Relaxed structures from a DFT study of an N vacancy near the interface of Si3N4 on the polar faces of Al0.25Ga0.75N

They can include metastable forms and reference structures, such as a clean host or a free molecule. Learned potentials proposed many of the starting structures, and made any amorphous part.

A periodic cell (Al20Ga55H21N145Si50, charge -2, net moment 1 μB), relaxed in HSE06:
291
Lattice="11.4786 0 0 -0.4415 11.4701 0 -0.3003 -0.2072 23.7841" pbc="T T T"
H 7.53 10.23 0.031
N 10.269 1.185 0.428
N 0.06 6.668 0.53
N 9.198 4.452 0.689
N 7.206 1.933 0.819
N 0.658 3.589 0.811
N 6.186 5.089 0.792
N 10.631 9.697 0.846
N 4.4 11.017 0.816
N 8.371 7.4 0.945
N 5.314 8.037 0.944
N 2.179 8.905 0.858
N 3.146 5.873 0.981
N 7.572 10.397 1.024
N 1.734 0.376 1.071
Ga 2.625 4.067 1.068
Al 0.52 1.698 1.184
Ga 8.906 2.503 1.237
Ga 5.84 3.126 1.348
Ga 10.189 7.887 1.344
Al 9.334 11 1.329
Ga 6.633 0.257 1.394
Ga 3.478 0.907 1.41
Ga 10.966 4.925 1.406
Ga 1.814 7.068 1.363
Ga 7.889 5.605 1.47
Al 4.825 6.261 1.459
Ga 3.959 9.301 1.512
Al 0.905 10.17 1.459
Ga 7.043 8.636 1.568
N 0.411 1.763 3.205
N 2.648 4.028 3.244
N 8.873 2.531 3.27
N 5.756 3.315 3.342
N 11.008 4.871 3.322
N 10.147 7.854 3.31
N 9.291 10.948 3.253
N 6.596 0.195 3.363
N 3.568 0.952 3.389
N 7.887 5.561 3.396
N 4.886 6.325 3.381
N 1.77 7.114 3.369
N 3.948 9.309 3.441
N 0.909 10.053 3.361
N 6.999 8.616 3.478
Ga 1.739 0.463 3.823
Al 3.082 5.791 3.808
Ga 10.183 1.262 3.921
Ga 7.073 2.008 3.897
Ga 3.962 2.773 3.903
Ga 0.89 3.521 3.857
Ga 10.596 9.655 3.94
Ga 9.262 4.293 3.956
Al 6.146 5.046 3.957
Ga 0.013 6.617 3.992
Ga 8.381 7.348 3.988
Al 5.263 8.068 4.018
Al 2.191 8.842 4.003
Ga 7.516 10.441 3.967
Ga 4.408 11.143 4.015
N 3.032 5.832 5.797
N 1.734 0.462 5.855
N 10.144 1.229 5.891
N 7.034 1.952 5.894
N 3.938 2.756 5.887
N 0.821 3.547 5.867
N 9.291 4.302 5.914
N 6.148 5.04 5.855
N 0.005 6.562 5.949
N 8.375 7.362 5.93
N 5.232 8.123 5.902
N 2.205 8.846 5.907
N 10.572 9.651 5.895
N 7.466 10.454 5.929
N 4.415 11.124 5.981
Al 6.587 0.213 6.518
Ga 3.49 0.971 6.51
Ga 0.437 1.745 6.513
Ga 8.803 2.495 6.495
Ga 5.704 3.25 6.498
Ga 2.608 4.046 6.471
Al 11.031 4.794 6.495
Ga 7.909 5.556 6.489
Ga 4.798 6.306 6.481
Al 1.765 7.081 6.465
Ga 10.153 7.874 6.533
Ga 7.012 8.645 6.499
Al 3.934 9.364 6.51
Ga 0.874 10.156 6.519
Ga 9.252 10.923 6.535
N 6.562 0.214 8.43
N 8.781 2.499 8.449
N 11.02 4.786 8.404
N 7.849 5.552 8.432
N 1.753 7.088 8.368
N 3.946 9.328 8.408
N 3.448 1.001 8.499
N 0.443 1.702 8.507
N 5.655 3.28 8.474
N 2.636 4.005 8.456
N 4.846 6.309 8.459
N 10.13 7.908 8.48
N 6.967 8.625 8.451
N 0.87 10.19 8.507
N 9.234 10.913 8.496
Ga 9.225 4.308 9.007
Al 6.124 5.028 9.032
Ga -0.013 6.597 9.01
Ga 8.334 7.358 9.007
Al 5.24 8.083 9.013
Ga 4.33 11.136 9.043
Al 1.742 0.455 9.137
Ga 10.115 1.237 9.09
Ga 7 1.998 9.075
Al 3.919 2.756 9.075
Ga 0.871 3.513 9.105
Ga 3.044 5.806 9.073
Ga 2.174 8.854 9.087
Ga 7.447 10.409 9.077
Ga 10.585 9.694 9.178
N 9.204 4.313 10.937
N 6.133 4.998 10.934
N -0.014 6.639 10.94
N 8.345 7.382 10.919
N 5.212 8.078 10.907
N 10.076 1.294 11.042
N 3.909 2.766 10.986
N 2.968 5.839 11.028
N 7.432 10.41 11.047
N 4.271 11.044 10.991
N 1.695 0.449 11.066
N 7.041 1.978 11.054
N 0.828 3.496 11.111
N 2.18 8.803 11.064
N 10.564 9.754 11.205
Ga 10.975 4.862 11.513
Ga 6.465 0.167 11.594
Al 0.365 1.706 11.625
Al 8.79 2.578 11.557
Ga 5.672 3.228 11.621
Ga 7.867 5.618 11.564
Ga 4.786 6.265 11.551
Ga 10.099 7.899 11.597
Ga 6.98 8.592 11.557
Al 3.926 9.261 11.585
Ga 3.48 0.965 11.685
Al 1.669 7.07 11.668
Ga 9.133 11.027 11.744
Ga 2.608 4.055 11.774
Ga 0.948 10.118 11.854
H 0.255 1.507 13.204
H 3.684 1.122 13.268
N 6.072 0.029 13.429
N 8.919 2.948 13.363
N 10.78 5.198 13.44
N 6.949 8.272 13.445
N 8.061 5.768 13.482
N 4.994 6.096 13.454
N 1.365 7.162 13.539
N 9.963 7.811 13.49
N 4.034 8.683 13.543
N 5.547 3.141 13.737
N 2.927 4.281 13.658
N 8.989 0.005 13.802
N 1.565 9.838 13.808
H -0.037 4.535 13.873
Si 9.135 4.564 13.914
H 4.241 9.614 13.935
H 6.515 3.395 13.957
Si 8.365 7.41 14.004
Si 5.458 7.611 14.039
Si -0.242 6.84 14.11
Si 4.522 4.653 14.227
H 0.437 2.655 14.297
Si 2.359 8.348 14.314
H 9.294 10.99 14.353
Si 5.586 1.358 14.466
Si 8.815 1.731 14.549
Si 6.928 11.2 14.501
N 0.532 3.398 14.997
N 7.242 1.4 15.149
Si 2.148 3.917 15.129
Si 0.886 10.605 15.106
N 1.51 0.806 15.384
N 10.656 10.649 15.49
N 9.178 4.312 15.579
N 10.089 1.841 15.717
N 3.329 2.754 15.718
N 5.638 7.669 15.747
N 8.415 7.856 15.71
N 4.625 0.491 15.771
N 6.553 10.198 15.808
N -0.427 6.785 15.856
Si 10.592 3.457 16.015
N 4.655 4.844 15.96
N 2.768 8.051 16.003
Si -0.126 0.805 16.105
Si 2.992 1.196 16.169
H 9.009 5.098 16.191
N 1.909 5.267 16.248
Si 6.983 8.595 16.298
Si 9.763 7.578 16.74
N 1.241 10.019 16.746
Si 4.327 7.939 16.756
Si 5.215 10.889 16.8
Si 4.481 3.357 16.866
H 6.37 2.073 17.007
Si 0.453 5.755 17.006
Si 3.391 5.402 17.079
Si -0.415 10.202 17.124
N 4.184 9.589 17.378
N 11.035 4.221 17.451
Si 2.46 9.165 17.468
N 5.622 2.386 17.624
H 6.768 6.069 17.69
N -0.21 0.319 17.81
N 2.572 1.365 17.819
N 10.252 8.916 17.756
N 9.36 6.429 17.933
N 4.006 6.715 17.965
N 6.981 8.766 18.007
N 6.702 0.138 18.075
N 3.432 4.011 18.074
H 2.07 0.608 18.254
N 0.561 6.759 18.432
H 8.543 2.222 18.672
Si 7.882 6.018 18.652
Si 7.252 10.368 18.724
N 9.545 2.232 18.812
Si 2.667 2.724 18.865
Si 9.988 3.902 18.869
Si 5.749 1.327 19.1
Si 10.224 0.692 19.168
N 8.298 4.458 19.203
Si 10.53 6.509 19.227
N 2.067 8.859 19.205
N 8.877 10.66 19.255
Si 10.042 9.306 19.455
Si 6.421 8.135 19.591
Si 4.218 6.278 19.706
Si 1.556 7.271 19.796
N 4.881 -0.03 19.928
N 1.317 3.012 19.913
N 10.892 4.963 19.905
N 3.869 2.287 19.992
N 5.357 4.916 20.067
N 2.506 5.863 20.135
N 7.45 6.886 20.094
N 9.849 7.782 20.147
N 4.822 7.932 20.15
N 6.561 9.765 20.174
N 6.386 2.513 20.276
Si 7.052 4.095 20.316
N 2.074 0.35 20.419
N -0.088 9.906 20.395
Si 1.076 4.634 20.496
Si 1.667 10.098 20.451
Si 4.875 3.377 20.742
Si 4.712 9.774 20.698
Si 3.684 0.794 20.829
N 10.796 0.902 20.817
Si 0.929 1.551 20.937
H -0.471 10.736 20.867
Si 8.656 7.389 21.319
H 0.089 8.209 21.343
N 0.65 7.359 21.389
N 3.078 9.929 21.578
Si 7.201 10.111 21.77
N 8.328 0.265 22.04
N 7.316 4.432 22.028
N 0.698 4.782 22.187
N 9.523 6.06 22.216
N 8.153 8.759 22.156
Si 9.788 1.258 22.316
N 9.909 3.052 22.331
N 5.491 10.15 22.274
N 4.59 3.682 22.381
H 5.43 6.224 22.438
H 7.565 0.793 22.478
N 4.03 1.016 22.501
N 1.016 1.952 22.523
Si -0.19 6.229 22.503
Si 8.897 4.436 22.693
Si 5.789 4.843 22.834
Si 0.152 3.296 22.871
Si 4.043 10.861 22.867
Si 3.849 2.496 23.542
H 1.95 8.71 23.623
H 10.311 9.488 23.608
H 8.002 7.334 23.719
H 5.042 7.889 23.71

A periodic cell (Al20Ga55H21N145Si50, charge -3), relaxed in HSE06:
291
Lattice="11.4786 0 0 -0.4415 11.4701 0 -0.3003 -0.2072 23.7841" pbc="T T T"
H 7.418 10.34 0.038
N 10.249 1.201 0.434
N 0.053 6.675 0.53
N 9.196 4.464 0.691
N 0.663 3.602 0.82
N 6.198 5.147 0.78
N 4.393 10.989 0.803
N 7.168 1.975 0.863
N 8.363 7.427 0.945
N 2.15 8.924 0.868
N 10.598 9.696 0.851
N 3.139 5.939 1.009
N 5.31 8.054 0.951
N 7.54 10.44 1.032
Ga 2.701 4.111 1.052
N 1.661 0.365 1.189
Al 0.497 1.72 1.206
Ga 8.879 2.516 1.242
Ga 3.43 0.966 1.337
Ga 10.175 7.891 1.346
Al 9.312 11.016 1.326
Ga 6.577 0.298 1.413
Ga 5.79 3.202 1.363
Ga 10.967 4.928 1.409
Ga 1.793 7.095 1.381
Ga 7.888 5.63 1.462
Al 4.828 6.286 1.461
Ga 3.939 9.308 1.514
Al 0.865 10.154 1.486
Ga 7.032 8.668 1.558
N 0.38 1.796 3.226
N 8.858 2.545 3.283
N 2.641 4.048 3.266
N 10.996 4.886 3.328
N 10.131 7.861 3.315
N 9.274 10.96 3.257
N 6.574 0.211 3.384
N 3.554 0.96 3.386
N 5.747 3.339 3.373
N 7.879 5.575 3.396
N 4.884 6.341 3.391
N 1.753 7.124 3.388
N 3.931 9.316 3.45
N 0.884 10.035 3.387
N 6.989 8.634 3.477
Ga 1.725 0.47 3.743
Al 3.077 5.804 3.8
Ga 10.165 1.276 3.927
Ga 7.056 2.026 3.892
Ga 3.948 2.775 3.891
Ga 0.886 3.542 3.858
Ga 10.573 9.662 3.947
Ga 9.252 4.307 3.956
Al 6.138 5.063 3.966
Ga -0.001 6.628 3.999
Ga 8.366 7.361 3.986
Al 5.253 8.085 4.016
Al 2.179 8.848 4.016
Ga 7.497 10.458 3.965
Ga 4.378 11.159 4.01
N 1.72 0.468 5.843
N 3.026 5.845 5.805
N 10.131 1.236 5.9
N 7.026 1.961 5.903
N 3.929 2.764 5.893
N 0.812 3.559 5.877
N 9.283 4.312 5.92
N 6.143 5.054 5.867
N 8.366 7.372 5.934
N 5.226 8.134 5.906
N 2.198 8.852 5.92
N 10.557 9.658 5.905
N 7.456 10.463 5.934
N -0.006 6.571 5.959
N 4.403 11.131 5.989
Al 6.574 0.222 6.513
Ga 3.472 0.976 6.492
Ga 0.433 1.749 6.5
Ga 8.792 2.505 6.494
Ga 5.693 3.258 6.49
Ga 2.603 4.055 6.463
Al 11.023 4.801 6.497
Ga 7.902 5.566 6.49
Ga 4.79 6.318 6.48
Al 1.757 7.088 6.466
Ga 10.143 7.882 6.535
Ga 7.004 8.655 6.497
Al 3.926 9.374 6.51
Ga 0.865 10.171 6.508
Ga 9.24 10.932 6.536
N 6.556 0.219 8.432
N 11.014 4.791 8.409
N 7.844 5.558 8.437
N 1.747 7.092 8.373
N 3.941 9.331 8.411
N 3.441 1.005 8.497
N 0.437 1.706 8.507
N 8.775 2.505 8.453
N 5.649 3.286 8.475
N 2.631 4.011 8.457
N 4.841 6.316 8.464
N 10.123 7.913 8.485
N 6.962 8.63 8.454
N 0.863 10.194 8.507
N 9.227 10.918 8.501
Ga 9.219 4.313 9.006
Al 6.118 5.032 9.028
Ga -0.018 6.601 9.008
Ga 8.328 7.363 9.007
Al 5.236 8.087 9.012
Ga 4.323 11.142 9.035
Al 1.737 0.459 9.13
Ga 10.111 1.242 9.084
Ga 6.994 2.003 9.069
Al 3.913 2.759 9.067
Ga 0.868 3.515 9.098
Ga 3.039 5.81 9.069
Ga 2.168 8.859 9.082
Ga 7.44 10.414 9.075
Ga 10.581 9.698 9.174
N 9.202 4.314 10.938
N 6.131 4.999 10.933
N -0.016 6.64 10.94
N 8.344 7.382 10.921
N 5.212 8.08 10.908
N 10.074 1.295 11.04
N 3.907 2.766 10.981
N 2.967 5.84 11.028
N 7.429 10.41 11.047
N 4.269 11.045 10.988
N 1.692 0.449 11.063
N 7.039 1.979 11.052
N 0.827 3.496 11.11
N 2.178 8.804 11.063
N 10.562 9.754 11.207
Ga 10.974 4.861 11.508
Ga 4.785 6.265 11.547
Ga 6.462 0.168 11.589
Al 0.363 1.706 11.619
Al 8.788 2.578 11.553
Ga 5.67 3.227 11.614
Ga 7.865 5.617 11.563
Ga 10.099 7.899 11.595
Ga 6.98 8.593 11.556
Al 3.925 9.262 11.582
Ga 3.477 0.966 11.679
Al 1.669 7.071 11.663
Ga 9.132 11.027 11.739
Ga 2.607 4.055 11.769
Ga 0.948 10.119 11.849
H 0.255 1.505 13.198
H 3.679 1.119 13.262
N 6.073 0.025 13.425
N 8.921 2.943 13.359
N 10.784 5.192 13.437
N 4.996 6.092 13.449
N 6.955 8.265 13.443
N 8.064 5.761 13.482
N 1.369 7.155 13.536
N 9.968 7.804 13.489
N 4.038 8.678 13.541
N 5.55 3.136 13.732
N 2.931 4.275 13.653
N 8.993 -0.001 13.796
N 1.57 9.829 13.804
H 6.519 3.389 13.95
H -0.034 4.528 13.868
Si 9.139 4.558 13.911
H 4.244 9.609 13.935
Si 8.37 7.403 14.003
Si 5.463 7.606 14.036
Si -0.236 6.832 14.107
Si 4.526 4.648 14.221
H 0.442 2.647 14.29
Si 2.364 8.34 14.312
H 9.297 10.983 14.346
Si 5.59 1.352 14.466
Si 8.82 1.723 14.543
Si 6.931 11.193 14.495
N 0.537 3.39 14.99
N 7.248 1.393 15.141
Si 2.155 3.906 15.124
Si 0.893 10.597 15.103
N 1.517 0.798 15.376
N 10.664 10.64 15.486
N 9.186 4.304 15.576
N 10.097 1.831 15.706
N 3.337 2.743 15.71
N 5.647 7.658 15.743
N 8.424 7.845 15.708
N 4.631 0.481 15.768
N 6.558 10.187 15.797
N -0.419 6.772 15.852
Si 10.598 3.446 16.01
N 4.66 4.836 15.952
N 2.774 8.037 15.998
Si -0.118 0.796 16.099
Si 2.998 1.187 16.165
H 9.016 5.086 16.193
N 1.917 5.255 16.243
Si 6.991 8.588 16.294
Si 9.774 7.567 16.74
N 1.252 10.01 16.741
Si 4.334 7.924 16.752
Si 5.226 10.88 16.801
Si 4.494 3.348 16.857
H 6.4 2.08 17.008
Si 0.462 5.741 17.004
Si 3.397 5.389 17.076
Si -0.405 10.195 17.122
N 11.047 4.201 17.448
N 4.192 9.576 17.363
Si 2.47 9.154 17.464
N 5.638 2.383 17.61
H 6.792 6.05 17.685
N -0.197 0.317 17.803
N 2.571 1.356 17.811
N 10.264 8.906 17.751
N 9.38 6.413 17.93
N 4.015 6.7 17.959
N 6.995 8.76 17.998
N 6.71 0.13 18.065
N 3.441 3.996 18.065
H 2.071 0.599 18.25
N 0.579 6.747 18.424
Si 7.902 6.003 18.653
Si 7.263 10.365 18.718
N 9.555 2.22 18.81
H 8.545 2.217 18.881
Si 2.7 2.703 18.869
Si 10.003 3.888 18.87
Si 5.731 1.327 19.099
Si 10.243 0.683 19.169
N 8.321 4.45 19.214
Si 10.552 6.492 19.228
N 2.08 8.845 19.195
N 8.894 10.652 19.244
Si 10.057 9.295 19.453
Si 6.442 8.125 19.582
Si 4.241 6.255 19.704
Si 1.574 7.258 19.792
N 4.891 -0.079 19.894
N 3.953 2.236 19.933
N 10.924 4.944 19.898
N 1.38 2.997 19.95
N 5.371 4.888 20.052
N 2.525 5.851 20.132
N 7.468 6.876 20.087
N 9.867 7.768 20.139
N 4.843 7.913 20.135
N 6.588 9.748 20.169
N 6.426 2.493 20.272
Si 7.062 4.087 20.321
N 2.098 0.34 20.428
N -0.069 9.898 20.383
Si 1.107 4.623 20.509
Si 1.692 10.084 20.451
Si 4.728 9.749 20.694
Si 3.725 0.761 20.82
N 10.815 0.891 20.817
Si 4.9 3.344 20.763
H -0.454 10.726 20.858
Si 0.951 1.532 20.96
Si 8.675 7.375 21.315
H 0.104 8.195 21.335
N 0.663 7.344 21.382
N 3.095 9.893 21.57
Si 7.224 10.092 21.768
N 8.347 0.252 22.032
N 7.316 4.436 22.028
N 8.183 8.747 22.148
N 0.712 4.774 22.193
N 9.537 6.049 22.207
Si 9.805 1.258 22.328
N 9.913 3.053 22.329
N 5.513 10.12 22.265
H 7.569 0.791 22.428
N 4.587 3.65 22.382
H 5.404 6.205 22.402
N 4.11 0.997 22.456
Si -0.18 6.22 22.507
N 0.99 1.921 22.55
Si 8.896 4.432 22.696
Si 5.767 4.832 22.83
Si 0.16 3.292 22.89
Si 4.068 10.849 22.864
Si 3.836 2.433 23.645
H 1.923 8.727 23.634
H 10.283 9.483 23.613
H 7.996 7.363 23.718
H 5.03 7.905 23.717
